Relaxed surfaces of Sr2Si (Fm-3m)

Miller indices refer to the conventional cell with roughly a = 7.6 Å. A slab's termination, or an adsorbate's site, needn't be the most stable one. Unless it was free, the lattice is the bulk crystal's, which may come from another functional.

A (111) slab (4 Si and 8 Sr atoms), relaxed in r2SCAN:
12
Lattice="5.3944 0 0 -2.6972 4.6717 0 0 0 30.8157" pbc="T T F"
Sr 2.697 1.557 7.692
Si 0 0 8.799
Sr 0 3.114 9.915
Sr 0 0 12.106
Si 0 3.114 13.211
Sr 2.697 1.557 14.308
Sr 0 3.114 16.508
Si 2.697 1.557 17.605
Sr 0 0 18.71
Sr 2.697 1.557 20.901
Si 0 0 22.017
Sr 0 3.114 23.124

A (331) slab (9 Si and 18 Sr atoms), relaxed in r2SCAN:
27
Lattice="5.3944 0 0 2.6972 11.7568 0 0 0 30.2764" pbc="T T F"
Sr 2.697 2.095 7.748
Si 5.394 0.235 8.286
Sr 5.394 10.255 8.515
Sr 5.394 6.055 9.435
Si 2.697 4.359 9.983
Sr 5.394 2.479 10.462
Sr 2.697 10.541 11.163
Si 5.394 8.649 11.468
Sr 2.697 6.823 12.017
Sr 2.697 3.11 13.021
Si 5.394 1.242 13.481
Sr 5.394 11.148 13.796
Sr 5.394 7.412 14.627
Si 2.697 5.569 15.138
Sr 5.394 3.726 15.649
Sr 2.697 11.746 16.48
Si 5.394 9.896 16.795
Sr 2.697 8.028 17.255
Sr 2.697 4.315 18.26
Si 5.394 2.489 18.808
Sr 2.697 0.597 19.114
Sr 5.394 8.659 19.815
Si 2.697 6.779 20.293
Sr 5.394 5.083 20.842
Sr 5.394 0.883 21.762
Si 5.394 10.903 21.99
Sr 2.697 9.043 22.529

A (110) slab (12 Si and 24 Sr atoms), relaxed in r2SCAN:
36
Lattice="5.3944 0 0 0 15.2576 0 0 0 31.5831" pbc="T T F"
Sr 2.697 5.759 7.791
Sr 2.697 9.499 7.791
Si 0 7.629 7.922
Sr 0 2.111 10.344
Sr 0 13.147 10.344
Si 2.697 3.869 10.46
Sr 0 5.794 10.491
Sr 0 9.464 10.491
Si 2.697 11.388 10.46
Si 0 0 12.934
Sr 2.697 1.908 13.04
Sr 2.697 13.349 13.04
Sr 2.697 5.727 13.141
Sr 2.697 9.53 13.141
Si 0 7.629 13.195
Sr 0 1.897 15.792
Si 2.697 3.746 15.792
Sr 0 5.698 15.792
Sr 0 9.559 15.792
Si 2.697 11.512 15.792
Sr 0 13.361 15.792
Sr 2.697 5.727 18.442
Si 0 7.629 18.388
Sr 2.697 9.53 18.442
Sr 2.697 1.908 18.543
Sr 2.697 13.349 18.543
Si 0 0 18.649
Si 2.697 3.869 21.123
Sr 0 5.794 21.092
Sr 0 9.464 21.092
Si 2.697 11.388 21.123
Sr 0 2.111 21.239
Sr 0 13.147 21.239
Si 0 7.629 23.661
Sr 2.697 5.759 23.793
Sr 2.697 9.499 23.793
